Relaxed structures: Im-3m Li(100) on P4/mbm Nb3B2(111)

8 cells of Li(100) on 2 of Nb3B2(111), with [010] along [01-1]; the film is strained by +1.7% and −2.2% in the plane and +0.7% along its normal. The learned potential PET-MAD placed the film on the substrate, for up to three pairs of terminations. DFT then relaxed up to 6 Å on each side of the interface, with the rest of the substrate held and the rest of the film rigid, and the same atoms of each slab alone.

The interface (B40Li56Nb60), relaxed in r2SCAN+rVV10:
156
Lattice="7.014 0 0 -3.0846 13.6846 0 0 0 38.4" pbc="T T F"
Nb 1.633 1.506 7.331
Nb 0.091 8.348 7.331
B -0.183 2.95 7.502
B -1.726 9.792 7.502
Nb 6.209 0.647 7.997
Nb 1.926 4.064 7.998
Nb 4.667 7.489 7.997
Nb 0.384 10.906 7.998
Nb 4.494 2.866 8.192
Nb -0.613 5.247 8.191
Nb 2.952 9.708 8.192
Nb -2.155 12.09 8.191
B 4.11 5.13 8.887
B 2.567 11.972 8.887
Nb 2.11 6.728 9.103
Nb 0.568 13.57 9.103
B 1.308 0.557 9.412
B 2.483 2.022 9.413
B -0.234 7.399 9.412
B 0.941 8.864 9.413
Nb 0.168 2.67 9.863
Nb -1.374 9.512 9.863
B 5.234 4.229 10.011
B 3.692 11.071 10.011
Nb 4.646 1.884 10.719
Nb 2.901 4.097 10.74
Nb 0.377 5.316 10.72
Nb 4.85 6.534 10.74
Nb 3.104 8.727 10.719
Nb 1.358 10.939 10.74
Nb -1.166 12.159 10.72
Nb 3.308 13.376 10.74
B 2.52 6.4 11.493
B 0.978 13.242 11.493
Nb 2.107 1.12 11.678
Nb 0.565 7.962 11.678
B -0.22 1.796 12.062
B 0.936 3.24 12.062
B -1.762 8.638 12.062
B -0.606 10.082 12.062
Nb 5.62 3.92 12.434
Nb 4.077 10.762 12.434
B 3.662 5.485 12.605
B 2.12 12.327 12.605
Nb 4.833 0.943 13.365
Nb 3.085 3.142 13.365
Nb 1.336 5.341 13.365
Nb -1.194 6.563 13.365
Nb 3.291 7.786 13.365
Nb 1.542 9.985 13.365
Nb -0.206 12.183 13.365
Nb -2.736 13.406 13.365
B 2.507 0.8 14.125
B 0.965 7.642 14.125
Nb 0.555 2.361 14.305
Nb -0.987 9.203 14.305
B 5.241 3.034 14.674
B -0.614 4.483 14.677
B 3.702 9.878 14.681
B -2.153 11.323 14.685
Nb 4.073 5.154 15.053
Nb 2.538 11.997 15.06
B 2.117 6.726 15.221
B 0.576 13.566 15.22
Nb 5.823 0.952 16.004
Nb 3.282 2.173 15.996
Nb 1.545 4.375 16.005
Nb -0.202 6.581 15.992
Nb 4.28 7.792 16.008
Nb 1.741 9.017 16.003
Nb 0.008 11.219 16.011
Nb -1.741 13.422 15.994
B 0.96 2.034 16.771
B -0.584 8.876 16.781
Nb 6.021 3.593 16.896
Nb 4.482 10.44 16.92
B 3.698 4.249 17.302
B 4.869 5.702 17.305
B 2.17 11.108 17.319
B 3.337 12.56 17.32
Nb 2.49 6.401 17.633
Nb 0.971 13.257 17.63
B 2.103 1.131 17.866
B 0.556 7.97 17.867
Nb 6.782 0.95 18.62
Nb 1.75 3.422 18.629
Nb 5.22 7.771 18.61
Nb 0.222 10.29 18.63
Nb 4.307 2.149 18.677
Nb 0.024 5.593 18.698
Nb 2.755 9.008 18.675
Nb -1.5 12.451 18.666
B -0.623 3.302 19.259
B -2.148 10.133 19.332
Nb 4.447 4.817 19.42
Nb 2.937 11.715 19.458
B 4.894 0.042 19.828
B 2.245 5.459 19.824
B 3.325 6.829 19.811
B 0.714 12.365 19.822
Li 2.505 0.799 20.242
Li 1.099 7.539 20.216
Li -0.915 9.044 21.036
Li 5.568 2.249 21.148
Li -1.206 11.591 21.124
Li 0.349 4.374 21.193
Li 3.608 8.795 21.181
Li 5.306 6.525 21.29
Li 1.341 10.492 21.418
Li 2.98 3.419 21.498
Li 3.808 13.605 21.502
Li 2.781 6.193 21.983
Li 0.981 13.256 21.969
Li 3.786 10.855 22.862
Li 0.242 6.96 23.018
Li -0.481 9.996 23.606
Li 1.399 1.884 23.718
Li 5.175 4.656 23.727
Li 4.789 7.95 24.008
Li 4.969 1.553 24.137
Li -1.418 12.636 24.05
Li 2.026 8.668 24.158
Li 1.761 4.884 24.344
Li 1.787 11.976 24.405
Li -0.127 3.346 26.154
Li 3.38 3.346 26.154
Li -0.021 6.767 26.154
Li 3.486 6.767 26.154
Li 0.085 10.188 26.154
Li 3.592 10.188 26.154
Li 0.19 13.609 26.154
Li 3.697 13.609 26.154
Li 1.574 1.64 27.85
Li 5.081 1.64 27.85
Li 1.68 5.061 27.85
Li 5.187 5.061 27.85
Li -1.721 8.482 27.85
Li 1.786 8.482 27.85
Li -1.616 11.903 27.85
Li 1.891 11.903 27.85
Li -0.124 3.357 29.54
Li 3.383 3.357 29.54
Li -0.018 6.778 29.54
Li 3.489 6.778 29.54
Li 0.087 10.199 29.54
Li 3.594 10.199 29.54
Li 0.193 13.62 29.54
Li 3.7 13.62 29.54
Li 1.577 1.648 31.4
Li 5.084 1.648 31.4
Li 1.683 5.069 31.4
Li 5.19 5.069 31.4
Li -1.719 8.491 31.4
Li 1.788 8.491 31.4
Li -1.613 11.912 31.4
Li 1.894 11.912 31.4

The strained slab of Im-3m Li(100) alone (Li56), relaxed in r2SCAN+rVV10:
56
Lattice="7.014 0 0 -3.0846 13.6846 0 0 0 24" pbc="T T F"
Li 1.551 1.605 6.553
Li 5.058 1.605 6.553
Li 1.656 5.026 6.553
Li 5.163 5.026 6.553
Li -1.745 8.447 6.553
Li 1.762 8.447 6.553
Li -1.64 11.868 6.553
Li 1.867 11.868 6.553
Li -0.15 3.314 8.425
Li 3.357 3.314 8.425
Li -0.045 6.735 8.425
Li 3.462 6.735 8.425
Li 0.061 10.156 8.425
Li 3.568 10.156 8.425
Li 0.166 13.577 8.425
Li 3.673 13.577 8.425
Li 1.55 1.601 10.194
Li 5.057 1.601 10.194
Li 1.656 5.022 10.194
Li 5.162 5.022 10.194
Li -1.746 8.443 10.194
Li 1.761 8.443 10.194
Li -1.64 11.864 10.194
Li 1.867 11.864 10.194
Li -0.151 3.309 12.001
Li 3.356 3.309 12.001
Li -0.046 6.73 12.001
Li 3.461 6.73 12.001
Li 0.06 10.152 12.001
Li 3.567 10.152 12.001
Li 0.165 13.573 12.001
Li 3.672 13.573 12.001
Li 1.55 1.603 13.697
Li 5.056 1.603 13.697
Li 1.655 5.024 13.697
Li 5.162 5.024 13.697
Li -1.746 8.446 13.697
Li 1.761 8.446 13.697
Li -1.641 11.867 13.697
Li 1.866 11.867 13.697
Li -0.149 3.321 15.387
Li 3.358 3.321 15.387
Li -0.043 6.742 15.387
Li 3.464 6.742 15.387
Li 0.062 10.163 15.387
Li 3.569 10.163 15.387
Li 0.168 13.584 15.387
Li 3.675 13.584 15.387
Li 1.552 1.612 17.247
Li 5.059 1.612 17.247
Li 1.658 5.033 17.247
Li 5.165 5.033 17.247
Li -1.744 8.454 17.247
Li 1.763 8.454 17.247
Li -1.638 11.875 17.247
Li 1.869 11.875 17.247

The interface (B40Li56Nb60), relaxed in r2SCAN+rVV10:
156
Lattice="7.014 0 0 -3.0846 13.6846 0 0 0 38.4" pbc="T T F"
Nb 2.047 6.78 7.389
Nb 0.505 13.623 7.389
B 1.409 0.593 7.773
B 2.472 1.92 7.773
B -0.133 7.435 7.773
B 0.93 8.762 7.773
Nb 0.248 2.613 8.082
Nb -1.294 9.456 8.082
B 5.272 4.202 8.304
B 3.73 11.045 8.304
Nb 4.638 1.929 8.825
Nb 0.335 5.322 8.826
Nb 3.095 8.771 8.825
Nb -1.208 12.165 8.826
Nb 2.881 4.094 8.875
Nb 4.851 6.555 8.876
Nb 1.339 10.936 8.875
Nb 3.308 13.397 8.876
B 2.524 6.396 9.645
B 0.982 13.238 9.645
Nb 2.129 1.102 9.96
Nb 0.587 7.945 9.96
B -0.22 1.784 10.226
B 0.949 3.245 10.226
B -1.762 8.627 10.226
B -0.593 10.087 10.226
Nb 5.637 3.906 10.629
Nb 4.095 10.748 10.629
B 3.674 5.477 10.754
B 2.132 12.319 10.754
Nb 3.1 3.143 11.515
Nb -1.19 6.548 11.517
Nb 1.558 9.985 11.515
Nb -2.733 13.391 11.517
Nb 4.845 0.934 11.552
Nb 1.349 5.333 11.552
Nb 3.303 7.776 11.552
Nb -0.193 12.175 11.552
B 2.518 0.791 12.326
B 0.976 7.634 12.326
Nb 0.563 2.354 12.487
Nb -0.979 9.197 12.487
B 5.243 3.037 12.853
B -0.616 4.481 12.853
B 3.7 9.879 12.853
B -2.158 11.324 12.853
Nb 4.072 5.157 13.229
Nb 2.529 12 13.229
B 2.12 6.718 13.409
B 0.578 13.56 13.409
Nb 5.82 0.955 14.168
Nb 3.291 2.177 14.168
Nb 1.542 4.376 14.168
Nb -0.206 6.574 14.168
Nb 4.278 7.797 14.168
Nb 1.749 9.019 14.168
Nb 0 11.218 14.168
Nb -1.749 13.417 14.168
B 0.965 2.035 14.932
B -0.584 8.878 14.929
Nb 6.024 3.6 15.096
Nb 4.476 10.443 15.094
B 3.701 4.271 15.48
B 4.853 5.717 15.483
B 2.15 11.113 15.474
B 3.311 12.56 15.478
Nb 2.537 6.383 15.851
Nb 0.992 13.228 15.859
B 2.12 1.121 16.038
B 0.566 7.965 16.03
Nb -0.209 0.971 16.796
Nb 4.271 2.186 16.818
Nb 1.749 3.415 16.797
Nb 0.007 5.623 16.808
Nb -1.759 7.814 16.803
Nb 2.714 9.023 16.808
Nb 0.195 10.259 16.805
Nb -1.538 12.469 16.805
B -0.571 3.263 17.546
B -2.133 10.106 17.535
Nb 4.479 4.842 17.718
Nb 2.921 11.681 17.697
B 4.857 0.103 18.138
B 2.159 5.508 18.108
B 3.309 6.957 18.12
B 0.607 12.35 18.138
Nb 2.525 0.791 18.435
Nb 0.956 7.629 18.399
B 0.589 2.358 18.676
B -0.987 9.189 18.694
Nb -1.371 11.47 19.348
Nb 5.287 2.211 19.366
Nb 0.204 4.634 19.358
Nb 3.706 9.054 19.355
Nb 2.795 3.425 19.51
Nb -1.526 6.851 19.532
Nb 1.185 10.235 19.506
Nb -3.056 13.668 19.478
B 4.963 4.486 20.049
B 3.356 11.296 19.998
Li 2.912 6.103 20.098
Li 1.466 12.877 20.2
Li 0.908 2.127 20.913
Li -1.044 9.195 21.13
Li 1.262 7.787 21.378
Li -0.723 13.661 21.453
Li 6.039 3.52 21.868
Li -2.622 11.842 21.936
Li 3.675 2.01 22.006
Li 2.733 10.209 21.951
Li 1.459 4.633 22.076
Li 3.956 4.782 22.117
Li -0.694 6.277 22.209
Li 6.15 0.586 22.379
Li 3.781 7.663 22.351
Li 0.225 11.246 22.391
Li 1.368 2.487 24.046
Li -1.809 9.53 24.14
Li 1.503 9.254 24.293
Li 1.683 12.817 24.328
Li -1.67 12.969 24.348
Li 1.632 6.133 24.388
Li 4.934 2.692 24.491
Li 4.989 5.981 24.595
Li 3.115 0.901 26.204
Li 6.622 0.901 26.204
Li -0.286 4.322 26.204
Li 3.221 4.322 26.204
Li -0.181 7.744 26.204
Li 3.326 7.744 26.204
Li -0.075 11.165 26.204
Li 3.432 11.165 26.204
Li 1.414 2.617 27.9
Li 4.921 2.617 27.9
Li 1.52 6.038 27.9
Li 5.027 6.038 27.9
Li -1.881 9.459 27.9
Li 1.626 9.459 27.9
Li -1.776 12.88 27.9
Li 1.731 12.88 27.9
Li 3.117 0.913 29.59
Li 6.624 0.913 29.59
Li -0.284 4.334 29.59
Li 3.223 4.334 29.59
Li -0.178 7.755 29.59
Li 3.329 7.755 29.59
Li -0.073 11.176 29.59
Li 3.434 11.176 29.59
Li 1.417 2.625 31.45
Li 4.924 2.625 31.45
Li 1.523 6.046 31.45
Li 5.03 6.046 31.45
Li -1.879 9.467 31.45
Li 1.628 9.467 31.45
Li -1.773 12.889 31.45
Li 1.734 12.889 31.45

The interface (B40Li56Nb60), relaxed in r2SCAN+rVV10:
156
Lattice="7.014 0 0 -3.0846 13.6846 0 0 0 38.4" pbc="T T F"
B 1.273 0.718 7.288
B 2.319 2.025 7.289
B -0.269 7.56 7.288
B 0.777 8.867 7.289
Nb 0.162 2.68 7.571
Nb -1.381 9.522 7.571
B 5.292 4.187 7.786
B 3.75 11.029 7.786
Nb 4.561 1.866 8.202
Nb 0.38 5.411 8.201
Nb 3.019 8.708 8.202
Nb -1.162 12.253 8.201
Nb 2.899 4.053 8.365
Nb 4.894 6.545 8.366
Nb 1.357 10.895 8.365
Nb 3.351 13.387 8.366
B 2.574 6.357 9.157
B 1.032 13.2 9.157
Nb 2.131 1.1 9.438
Nb 0.589 7.942 9.438
B -0.247 1.791 9.688
B 0.937 3.27 9.687
B -1.789 8.633 9.688
B -0.605 10.113 9.687
Nb 5.633 3.91 10.105
Nb 4.091 10.752 10.105
B 3.692 5.463 10.247
B 2.15 12.306 10.247
Nb 4.844 0.932 11.009
Nb 3.102 3.132 10.984
Nb 1.35 5.333 11.008
Nb -1.18 6.549 10.985
Nb 3.302 7.774 11.009
Nb 1.559 9.974 10.984
Nb -0.192 12.176 11.008
Nb -2.722 13.391 10.985
B 2.521 0.789 11.793
B 0.979 7.631 11.793
Nb 0.56 2.357 11.949
Nb -0.982 9.199 11.949
B 5.243 3.037 12.319
B -0.616 4.481 12.319
B 3.7 9.879 12.319
B -2.158 11.324 12.319
Nb 4.072 5.157 12.694
Nb 2.529 12 12.694
B 2.12 6.718 12.874
B 0.578 13.56 12.874
Nb 5.82 0.955 13.634
Nb 3.291 2.177 13.634
Nb 1.542 4.376 13.634
Nb -0.206 6.574 13.634
Nb 4.278 7.797 13.634
Nb 1.749 9.019 13.634
Nb 0 11.218 13.634
Nb -1.749 13.417 13.634
B 0.962 2.037 14.392
B -0.583 8.876 14.389
Nb 6.022 3.601 14.57
Nb 4.477 10.442 14.565
B 3.699 4.271 14.946
B 4.854 5.716 14.946
B 2.153 11.112 14.938
B 3.31 12.56 14.94
Nb 2.532 6.386 15.328
Nb 0.989 13.23 15.325
B 2.115 1.12 15.497
B 0.569 7.958 15.492
Nb -0.206 0.973 16.263
Nb 4.271 2.182 16.278
Nb 1.739 3.408 16.27
Nb 0.007 5.618 16.274
Nb -1.751 7.816 16.265
Nb 2.724 9.023 16.269
Nb 0.189 10.246 16.264
Nb -1.54 12.464 16.266
B -0.59 3.281 17.026
B -2.143 10.118 17.009
Nb 4.478 4.841 17.173
Nb 2.934 11.675 17.153
B 4.859 0.105 17.593
B 2.152 5.495 17.596
B 3.319 6.962 17.593
B 0.605 12.33 17.575
Nb 2.497 0.797 17.898
Nb 0.951 7.645 17.884
B 0.559 2.374 18.153
B -1.008 9.219 18.153
Nb 5.25 2.199 18.819
Nb 3.686 9.058 18.82
Nb -1.366 11.494 18.82
Nb 0.179 4.655 18.852
Nb 0.027 0.004 18.971
Nb 2.768 3.4 18.98
Nb -1.488 6.882 18.982
Nb 1.185 10.219 18.976
B 3.332 11.356 19.524
B 4.865 4.562 19.565
Nb 3.017 6.026 19.682
Nb 1.462 12.784 19.667
Li 0.717 2.337 20.478
Li -1.165 9.334 20.702
Li 1.054 7.681 20.855
Li 2.512 0.595 20.975
Li 5.482 3.336 21.36
Li 2.637 10.315 21.486
Li -2.605 12.221 21.525
Li 5.604 0.687 21.63
Li 5.439 5.941 21.565
Li 3.175 3.973 21.924
Li 0.825 4.958 21.903
Li 3.723 7.915 22.085
Li 0.195 11.518 22.16
Li 0.476 1.726 23.177
Li 0.033 8.29 23.193
Li 3.584 1.374 23.339
Li 2.158 6.467 24.087
Li -1.937 10.068 24.092
Li 2.333 12.895 24.055
Li 5.422 3.379 24.33
Li -1.373 13.09 24.329
Li 5.328 6.351 24.403
Li 2.07 9.895 24.4
Li 1.96 3.444 24.592
Li 0.039 1.4 26.294
Li 3.546 1.4 26.294
Li 0.145 4.822 26.294
Li 3.652 4.822 26.294
Li 0.25 8.243 26.294
Li 3.757 8.243 26.294
Li 0.356 11.664 26.294
Li 3.863 11.664 26.294
Li 1.845 3.116 27.99
Li 5.352 3.116 27.99
Li 1.951 6.537 27.99
Li 5.458 6.537 27.99
Li -1.45 9.958 27.99
Li 2.057 9.958 27.99
Li -1.345 13.379 27.99
Li 2.162 13.379 27.99
Li 0.041 1.412 29.68
Li 3.548 1.412 29.68
Li 0.147 4.833 29.68
Li 3.654 4.833 29.68
Li 0.253 8.254 29.68
Li 3.76 8.254 29.68
Li 0.358 11.675 29.68
Li 3.865 11.675 29.68
Li 1.848 3.124 31.54
Li 5.355 3.124 31.54
Li 1.954 6.545 31.54
Li 5.461 6.545 31.54
Li -1.448 9.967 31.54
Li 2.059 9.967 31.54
Li -1.342 13.388 31.54
Li 2.165 13.388 31.54
